Relaxed structures: Ag3VTe4

In Ag3VTe4, one Ag atom in 12 was replaced by Na, Cd or Pt. All runs used one cell of 32 atoms, in which the atoms and the lattice relaxed.

Ag3VTe4 (P-43m), relaxed in r2SCAN+D3(BJ) (our DFT code):
{"group": "P-43m", "cell": {"a": 6.316}, "sites": [["Ag", "3c", 0, 0.5, 0.5], ["Te", "4e", 0.2603, 0.2603, 0.7397], ["V", "1b", 0.5, 0.5, 0.5]]}

Na substituting for Ag in Ag3VTe4 (P-43m), 1 in 12, relaxed in r2SCAN (our DFT code):
{"group": "I-42m", "cell": {"a": 12.758, "c": 13.409}, "sites": [["Ag", "2a", 0, 0, 0], ["Ag", "4c", 0, 0.5, 0], ["Ag", "16j", 0.004, 0.2525, 0.2382], ["Na", "2b", 0, 0, 0.5], ["Te", "8i", 0.1153, 0.1153, 0.6552], ["Te", "8i", 0.1203, 0.1203, 0.1226], ["Te", "16j", 0.1122, 0.3802, 0.3659], ["V", "4d", 0, 0.5, 0.25], ["V", "4e", 0, 0, 0.2317]]}

Na substituting for Ag in Ag3VTe4 (P-43m), 1 in 12, relaxed in PBEsol (our DFT code):
{"group": "I-42m", "cell": {"a": 12.487, "c": 13.17}, "sites": [["Ag", "2a", 0, 0, 0], ["Ag", "4c", 0, 0.5, 0], ["Ag", "16j", 0.0046, 0.2527, 0.2378], ["Na", "2b", 0, 0, 0.5], ["Te", "8i", 0.1178, 0.1178, 0.6545], ["Te", "8i", 0.1231, 0.1231, 0.1198], ["Te", "16j", 0.1144, 0.3778, 0.3683], ["V", "4d", 0, 0.5, 0.25], ["V", "4e", 0, 0, 0.2309]]}

Na substituting for Ag in Ag3VTe4 (P-43m), 1 in 12, relaxed in r2SCAN+D3(BJ) (our DFT code):
{"group": "I-42m", "cell": {"a": 12.579, "c": 13.184}, "sites": [["Ag", "2a", 0, 0, 0], ["Ag", "4c", 0, 0.5, 0], ["Ag", "16j", 0.0041, 0.2524, 0.2384], ["Na", "2b", 0, 0, 0.5], ["Te", "8i", 0.1172, 0.1172, 0.6524], ["Te", "8i", 0.1225, 0.1225, 0.1206], ["Te", "16j", 0.1144, 0.378, 0.3681], ["V", "4d", 0, 0.5, 0.25], ["V", "4e", 0, 0, 0.2323]]}

Na substituting for Ag in Ag3VTe4 (P-43m), 1 in 12, relaxed in HSE06 (VASP):
{"group": "I-42m", "cell": {"a": 12.898, "c": 13.564}, "sites": [["Ag", "2a", 0, 0, 0], ["Ag", "4c", 0, 0.5, 0], ["Ag", "16j", 0.0034, 0.2523, 0.2382], ["Na", "2b", 0, 0, 0.5], ["Te", "8i", 0.1122, 0.1122, 0.6576], ["Te", "8i", 0.1173, 0.1173, 0.1253], ["Te", "16j", 0.1092, 0.3829, 0.3629], ["V", "4d", 0, 0.5, 0.25], ["V", "4e", 0, 0, 0.2312]]}

Cd substituting for Ag in Ag3VTe4 (P-43m), 1 in 12, spin-polarized, relaxed in r2SCAN (our DFT code):
{"group": "I-42m", "cell": {"a": 12.778, "c": 13.094}, "sites": [["Ag", "2a", 0, 0, 0], ["Ag", "4c", 0, 0.5, 0], ["Ag", "16j", 0.0043, 0.2507, 0.2485], ["Cd", "2b", 0, 0, 0.5], ["Te", "8i", 0.1172, 0.1172, 0.6384], ["Te", "8i", 0.1198, 0.1198, 0.1274], ["Te", "16j", 0.1162, 0.382, 0.8667], ["V", "4d", 0, 0.5, 0.25], ["V", "4e", 0, 0, 0.2381]]}

Cd substituting for Ag in Ag3VTe4 (P-43m), 1 in 12, spin-polarized, relaxed in PBEsol (our DFT code):
{"group": "I-42m", "cell": {"a": 12.499, "c": 12.891}, "sites": [["Ag", "2a", 0, 0, 0], ["Ag", "4c", 0, 0.5, 0], ["Ag", "16j", 0.0044, 0.2509, 0.2474], ["Cd", "2b", 0, 0, 0.5], ["Te", "8i", 0.119, 0.119, 0.6382], ["Te", "8i", 0.1222, 0.1222, 0.1246], ["Te", "16j", 0.1188, 0.38, 0.8691], ["V", "4d", 0, 0.5, 0.25], ["V", "4e", 0, 0, 0.2369]]}

Cd substituting for Ag in Ag3VTe4 (P-43m), 1 in 12, spin-polarized, relaxed in r2SCAN+D3(BJ) (our DFT code):
{"group": "I-42m", "cell": {"a": 12.591, "c": 12.897}, "sites": [["Ag", "2a", 0, 0, 0], ["Ag", "4c", 0, 0.5, 0], ["Ag", "16j", 0.0044, 0.2505, 0.2486], ["Cd", "2b", 0, 0, 0.5], ["Te", "8i", 0.1198, 0.1198, 0.6362], ["Te", "8i", 0.1221, 0.1221, 0.125], ["Te", "16j", 0.1183, 0.3797, 0.8689], ["V", "4d", 0, 0.5, 0.25], ["V", "4e", 0, 0, 0.2381]]}

Pt substituting for Ag in Ag3VTe4 (P-43m), 1 in 12, relaxed in r2SCAN (our DFT code):
{"group": "I-42m", "cell": {"a": 12.851, "c": 12.542}, "sites": [["Ag", "2a", 0, 0, 0], ["Ag", "4c", 0, 0.5, 0], ["Ag", "16j", 0.002, 0.2486, 0.7446], ["Pt", "2b", 0, 0, 0.5], ["Te", "8i", 0.1163, 0.1163, 0.6207], ["Te", "8i", 0.1171, 0.1171, 0.136], ["Te", "16j", 0.117, 0.3802, 0.8675], ["V", "4d", 0, 0.5, 0.25], ["V", "4e", 0, 0, 0.2571]]}

Pt substituting for Ag in Ag3VTe4 (P-43m), 1 in 12, relaxed in PBEsol (our DFT code):
{"group": "I-42m", "cell": {"a": 12.558, "c": 12.355}, "sites": [["Ag", "2a", 0, 0, 0], ["Ag", "4c", 0, 0.5, 0], ["Ag", "16j", 0.0028, 0.2488, 0.7461], ["Pt", "2b", 0, 0, 0.5], ["Te", "8i", 0.1191, 0.1191, 0.6195], ["Te", "8i", 0.1196, 0.1196, 0.1329], ["Te", "16j", 0.1203, 0.3786, 0.8701], ["V", "4d", 0, 0.5, 0.25], ["V", "4e", 0, 0, 0.2563]]}

Pt substituting for Ag in Ag3VTe4 (P-43m), 1 in 12, relaxed in r2SCAN+D3(BJ) (our DFT code):
{"group": "I-42m", "cell": {"a": 12.65, "c": 12.396}, "sites": [["Ag", "2a", 0, 0, 0], ["Ag", "4c", 0, 0.5, 0], ["Ag", "16j", 0.0025, 0.2487, 0.7453], ["Pt", "2b", 0, 0, 0.5], ["Te", "8i", 0.1186, 0.1186, 0.6192], ["Te", "8i", 0.1193, 0.1193, 0.1335], ["Te", "16j", 0.1195, 0.3784, 0.8697], ["V", "4d", 0, 0.5, 0.25], ["V", "4e", 0, 0, 0.2565]]}
